Relaxed crystal structures

HgAl2Si3As4 (C2), relaxed in r2SCAN+rVV10:
{"group": "I2", "cell": {"a": 9.003, "b": 5.698, "c": 8.816, "beta": 91.52}, "sites": [["Hg", "2a", 0, 0, 0], ["Al", "4c", 0.3996, -0.0104, 0.1908], ["Si", "4c", 0.809, -0.0138, 0.3972], ["Si", "2b", 0, 0.2238, 0.5], ["As", "4c", 0.2134, 0.2736, 0.1012], ["As", "4c", 0.8876, 0.7208, 0.2068]]}

HgAlSi5As3 (P1), relaxed in r2SCAN+rVV10:
{"group": "P1", "cell": {"a": 6.804, "b": 5.64, "c": 6.895, "alpha": 114.24, "beta": 80.03, "gamma": 114.42}, "sites": [["Hg", "1a", 0, 0, 0], ["Al", "1a", 0.4298, 0.6153, 0.7665], ["Si", "1a", 0.2204, 0.8079, 0.3799], ["Si", "1a", 0.6126, 0.4151, 0.185], ["Si", "1a", 0.8136, 0.1979, 0.5563], ["Si", "1a", 0.5171, 0.2463, 0.4657], ["Si", "1a", 0.9133, 0.8388, 0.2962], ["As", "1a", 0.1139, 0.6359, 0.6583], ["As", "1a", 0.3324, 0.4869, 0.0814], ["As", "1a", 0.7066, 0.0945, 0.869]]}

HgGaSi5As3 (P1), relaxed in r2SCAN+rVV10:
{"group": "P1", "cell": {"a": 6.807, "b": 5.628, "c": 6.877, "alpha": 114.32, "beta": 80.05, "gamma": 114.37}, "sites": [["Hg", "1a", 0, 0, 0], ["Ga", "1a", 0.43, 0.6078, 0.7596], ["Si", "1a", 0.2181, 0.8062, 0.3794], ["Si", "1a", 0.6098, 0.4131, 0.183], ["Si", "1a", 0.812, 0.1965, 0.5566], ["Si", "1a", 0.5154, 0.2441, 0.4644], ["Si", "1a", 0.9109, 0.8363, 0.2954], ["As", "1a", 0.1133, 0.6349, 0.6586], ["As", "1a", 0.3307, 0.486, 0.0786], ["As", "1a", 0.7048, 0.0897, 0.8683]]}

HgGaGeSi4As3 (P1), relaxed in r2SCAN+rVV10:
{"group": "P1", "cell": {"a": 6.837, "b": 5.659, "c": 6.92, "alpha": 114.32, "beta": 79.99, "gamma": 114.36}, "sites": [["Hg", "1a", 0, 0, 0], ["Ga", "1a", 0.4257, 0.6075, 0.7617], ["Si", "1a", 0.2151, 0.8059, 0.3821], ["Ge", "1a", 0.6086, 0.414, 0.1888], ["Si", "1a", 0.8105, 0.1965, 0.56], ["Si", "1a", 0.5114, 0.2408, 0.4735], ["Si", "1a", 0.9143, 0.8453, 0.2975], ["As", "1a", 0.1103, 0.6338, 0.6595], ["As", "1a", 0.3232, 0.4879, 0.0795], ["As", "1a", 0.7045, 0.082, 0.8657]]}

HgGe3Si4As2 (C2), relaxed in r2SCAN+rVV10:
{"group": "I2", "cell": {"a": 8.935, "b": 5.645, "c": 8.813, "beta": 90.02}, "sites": [["Hg", "2a", 0, 0.03, 0], ["Ge", "4c", 0.3919, -0.0007, 0.1942], ["Si", "4c", 0.8049, -0.0158, 0.3984], ["Ge", "2b", 0, 0.2361, 0.5], ["Si", "4c", 0.2085, 0.2678, 0.1013], ["As", "4c", 0.892, 0.7233, 0.204]]}

HgGe3Si4As2 (P-3m1), relaxed in r2SCAN+rVV10:
{"group": "P-3m1", "cell": {"a": 3.819, "c": 36.714}, "sites": [["Ge", "2c", 0, 0, 0.0333], ["Si", "2d", "1/3", "2/3", 0.0558], ["Si", "2d", "1/3", "2/3", 0.1194], ["As", "2d", "1/3", "2/3", 0.8525], ["Hg", "2c", 0, 0, 0.2265], ["As", "2d", "1/3", "2/3", 0.3073], ["Si", "2c", 0, 0, 0.3354], ["Si", "2c", 0, 0, 0.399], ["Ge", "2d", "1/3", "2/3", 0.5785], ["Ge", "2d", "1/3", "2/3", 0.5121]]}
